Relaxed point defects in Hg3CdTe4 (P-43m)

Each is one defect in a periodic cell, named by the atoms that it adds and removes. Nearby atoms may have rearranged, and its site needn't be the most stable one. Unless it was free, the lattice is the bulk crystal's, which may come from another functional.

One interstitial S atom (Cd6Hg18STe24, charge -2), relaxed in r2SCAN+rVV10:
49
Lattice="6.5247 -6.5247 6.5247 6.5247 -6.5247 -6.5247 6.5247 13.0494 0" pbc="T T T"
Te 7.827 -4.879 -4.859
Te 11.383 -1.325 -4.861
Te 8.186 1.627 -4.897
Te 11.325 4.818 -4.896
Hg 9.861 -6.348 -3.384
Hg 13.093 3.351 -3.254
Hg 9.698 6.456 -3.273
Hg 6.49 -3.178 -3.104
Hg 9.725 0.06 -3.118
Te 4.881 1.636 -1.843
Te 8.223 -8.057 -1.691
Te 14.586 -1.695 -1.69
Te 11.344 8.091 -1.662
Te 1.682 -1.567 -1.59
Te 17.872 1.556 -1.62
Te 11.489 1.704 -1.627
Te 8.109 4.851 -1.591
Te 8.06 -1.513 -1.479
Te 11.399 -4.893 -1.341
Cd 6.542 -6.492 -0.068
Hg 16.261 -3.303 -0.094
Hg 16.261 3.262 -0.066
Cd 19.454 -0.072 0.017
Cd 13.085 0.029 -0.038
Hg 9.895 3.309 0.023
Cd 6.536 6.61 -0.02
Hg 9.791 9.718 0.006
Cd 13.069 -6.59 0.09
Hg 9.739 -3.188 0.084
Cd 6.385 0.18 0.195
Hg 3.335 3.168 0.173
Te 11.385 -8.239 1.626
Te 8.076 -4.877 1.631
Te 11.446 -1.532 1.621
S 4.872 1.666 1.638
Te 14.664 1.655 1.633
Te 11.475 4.99 1.637
Te 4.896 -1.843 1.676
Te 8.397 1.671 1.678
Te 8.13 8.17 1.652
Hg 9.793 -6.502 3.118
Hg 13.026 -3.262 3.144
Hg 6.352 3.183 3.168
Hg 13.107 3.376 3.273
Hg 9.708 6.482 3.266
Hg 6.534 -3.292 3.385
Hg 9.8 -0.04 3.359
Te 11.485 1.694 4.855
Te 8.22 -1.702 5.006

One interstitial S atom (Cd6Hg18STe24), relaxed in r2SCAN+rVV10:
49
Lattice="6.5247 -6.5247 6.5247 6.5247 -6.5247 -6.5247 6.5247 13.0494 0" pbc="T T T"
Te 11.466 4.838 -4.875
Te 11.535 -1.623 -4.766
Te 7.948 -4.928 -4.644
Hg 9.772 6.485 -3.362
Hg 9.829 -6.552 -3.297
Hg 9.837 0.049 -3.269
Hg 6.832 3.147 -3.242
Hg 13.062 3.225 -3.188
Hg 13.088 -3.37 -3.126
Hg 6.356 -3.268 -3.01
Te 11.312 -4.87 -1.564
Te 14.709 -1.621 -1.607
Te 1.796 -1.487 -1.635
Te 8.069 -1.498 -1.648
Te 17.93 1.503 -1.584
Te 11.393 1.641 -1.57
Te 8.224 4.881 -1.585
Te 14.688 4.882 -1.613
Te 11.226 8.105 -1.551
S 4.391 1.164 -0.216
Hg 16.392 -3.257 -0.057
Cd 12.922 6.435 -0.08
Cd 12.983 -6.53 -0.045
Hg 9.659 -3.14 0.012
Cd 0.047 -0.04 0.038
Cd 13.026 -0.025 -0.012
Hg 16.255 3.152 -0.045
Cd 6.53 6.496 -0.007
Hg 3.223 -3.179 0.112
Hg 9.785 3.236 0.108
Cd 6.549 -0.046 0.19
Hg 2.971 3.482 0.541
Te 11.469 -8.314 1.536
Te 14.764 -4.963 1.506
Te 7.962 -4.882 1.468
Te 11.492 -1.705 1.61
Te 14.621 1.61 1.645
Te 8.124 8.139 1.65
Te 11.47 4.821 1.7
Te 4.964 -1.776 1.82
Te 8.212 1.584 1.754
Hg 9.792 -6.576 2.837
Hg 9.789 6.491 3.199
Hg 9.913 -0.097 3.271
Hg 13.21 3.334 3.406
Hg 6.615 -3.399 3.46
Te 10.91 -4.346 4.137
Te 11.497 1.617 4.88
Te 8.197 -1.628 4.985

One interstitial S atom (Cd6Hg18STe24, charge +2), loosely relaxed in r2SCAN+rVV10:
49
Lattice="6.5247 -6.5247 6.5247 6.5247 -6.5247 -6.5247 6.5247 13.0494 0" pbc="T T T"
Cd 6.535 -6.523 -6.515
Te 8.157 -4.892 -4.895
Te 11.395 -1.616 -4.874
Te 8.181 1.585 -4.895
Te 11.422 4.904 -4.886
Hg 9.769 -6.523 -3.269
Hg 12.973 -3.204 -3.183
Hg 9.82 0.019 -3.22
Hg 12.98 3.342 -3.16
Hg 9.79 6.475 -3.238
Hg 6.599 -3.327 -3.149
Te 4.845 1.588 -1.677
Te 8.137 -8.098 -1.59
Te 11.391 -4.912 -1.61
Te 8.157 -1.586 -1.605
Te 14.626 -1.613 -1.562
Te 11.406 1.641 -1.567
Te 17.878 1.59 -1.593
Te 11.37 8.159 -1.615
Te 8.139 4.916 -1.55
S 3.868 -0.589 -0.778
Hg 9.767 -9.74 -0.032
Cd 13.008 -6.506 0.021
Hg 9.812 -3.234 -0.042
Hg 16.278 -3.216 0.028
Hg 3.308 3.235 0.021
Hg 9.793 3.265 0.036
Cd 6.476 6.541 0.03
Cd 13.003 6.553 0.011
Cd 6.665 0.042 0.107
Cd 13.015 0.017 0.071
Hg 9.708 9.567 0.125
Te 11.509 -8.26 1.633
Te 8.007 -4.715 1.589
Te 14.75 1.611 1.624
Te 4.895 -1.658 1.68
Te 11.347 -1.606 1.683
Te 8.144 1.733 1.726
Te 11.399 4.945 1.669
Te 8.029 8.134 1.756
Hg 9.673 -6.554 2.694
Hg 13.284 -3.049 3.042
Hg 12.899 3.06 3.052
Hg 9.752 0.069 3.304
Hg 9.714 6.494 3.299
Hg 6.536 -3.262 3.532
Te 8.182 -8.127 4.852
Te 11.411 1.677 4.947
Te 8.188 -1.577 4.977

One interstitial S atom (Cd6Hg18STe24, charge -1, atomic moments summing to 0.7 μB), relaxed in r2SCAN+rVV10:
49
Lattice="6.5247 -6.5247 6.5247 6.5247 -6.5247 -6.5247 6.5247 13.0494 0" pbc="T T T"
Te 7.933 -4.89 -4.879
Te 11.384 -1.382 -4.856
Te 8.187 1.633 -4.886
Te 11.343 4.846 -4.897
Hg 9.857 -6.408 -3.337
Hg 12.914 -3.312 -3.303
Hg 13.081 3.347 -3.258
Hg 9.712 6.478 -3.273
Hg 6.526 -3.199 -3.124
Hg 9.74 0.062 -3.123
Te 4.875 1.634 -1.837
Te 8.217 -8.075 -1.67
Te 14.599 -1.678 -1.673
Te 11.363 8.11 -1.663
Te 1.68 -1.587 -1.615
Te 17.886 1.55 -1.611
Te 11.461 1.72 -1.614
Te 8.101 4.872 -1.615
Te 8.08 -1.527 -1.5
Te 11.395 -4.883 -1.346
Cd 6.533 -6.491 -0.06
Hg 16.27 -3.294 -0.07
Cd 19.5 -0.081 0.004
Cd 13.058 0.035 -0.037
Hg 16.28 3.249 -0.049
Hg 9.852 3.348 0.012
Cd 6.532 6.592 -0.013
Hg 9.774 9.723 -0.003
Cd 13.066 -6.574 0.098
Hg 9.737 -3.186 0.097
Cd 6.373 0.145 0.144
Hg 3.347 3.182 0.1
Te 11.408 -8.245 1.632
Te 8.071 -4.873 1.636
Te 11.415 -1.515 1.634
Te 14.661 1.647 1.625
Te 11.469 4.97 1.636
Te 4.884 -1.825 1.668
S 4.899 1.662 1.699
Te 8.326 1.677 1.656
Te 8.125 8.171 1.65
Hg 9.786 -6.514 3.113
Hg 13.018 -3.247 3.14
Hg 9.72 6.49 3.247
Hg 13.097 3.342 3.27
Hg 6.523 -3.294 3.388
Hg 9.769 -0.013 3.365
Te 11.463 1.684 4.87
Te 8.187 -1.676 4.99

One interstitial S atom (Cd6Hg18STe24, charge +1, atomic moments summing to 0.6 μB), loosely relaxed in r2SCAN+rVV10:
49
Lattice="6.5247 -6.5247 6.5247 6.5247 -6.5247 -6.5247 6.5247 13.0494 0" pbc="T T T"
Te 8.19 -4.971 -4.918
Te 8.2 1.565 -4.94
Te 11.417 4.879 -4.835
Te 11.421 -1.435 -4.68
Hg 6.532 -3.407 -3.261
Hg 13.006 -3.29 -3.265
Hg 9.789 -6.562 -3.235
Hg 13.051 3.231 -3.244
Hg 9.826 6.57 -3.246
Hg 9.756 0.175 -3.035
Te 8.124 -1.674 -1.667
Te 8.1 4.96 -1.671
Te 11.393 -4.907 -1.617
Te 14.628 -1.66 -1.617
Te 17.881 1.465 -1.551
Te 14.635 4.908 -1.609
Te 11.41 8.159 -1.559
Te 11.423 1.745 -1.49
S 4.284 0.217 -1.23
Te 5.197 2.38 -1.236
Hg 16.251 3.215 -0.088
Cd 13.005 -6.533 -0.01
Hg 9.769 -3.264 -0.026
Hg 3.242 -3.233 0.035
Hg 16.32 -3.195 0.004
Cd 13.04 -0.005 -0.001
Hg 9.656 3.354 0.012
Cd 6.495 6.539 0.023
Cd 6.548 12.945 0.013
Cd 13.023 6.509 0.056
Cd 6.545 -0.291 0.162
Hg 3.026 3.658 0.382
Te 11.49 -8.321 1.538
Te 11.342 -1.577 1.601
Te 8.077 1.609 1.603
Te 14.686 1.595 1.623
Te 8.134 8.15 1.645
Te 8.176 -4.911 1.658
Te 11.37 4.881 1.651
Te 4.892 -1.815 1.833
Hg 9.608 -6.89 2.948
Hg 13.155 -3.186 2.976
Hg 12.934 3.119 3.174
Hg 9.708 6.478 3.248
Hg 9.736 0.05 3.264
Hg 6.52 -3.487 3.444
Te 8.112 -1.631 4.876
Te 11.36 1.61 4.93
Te 14.56 4.728 4.862
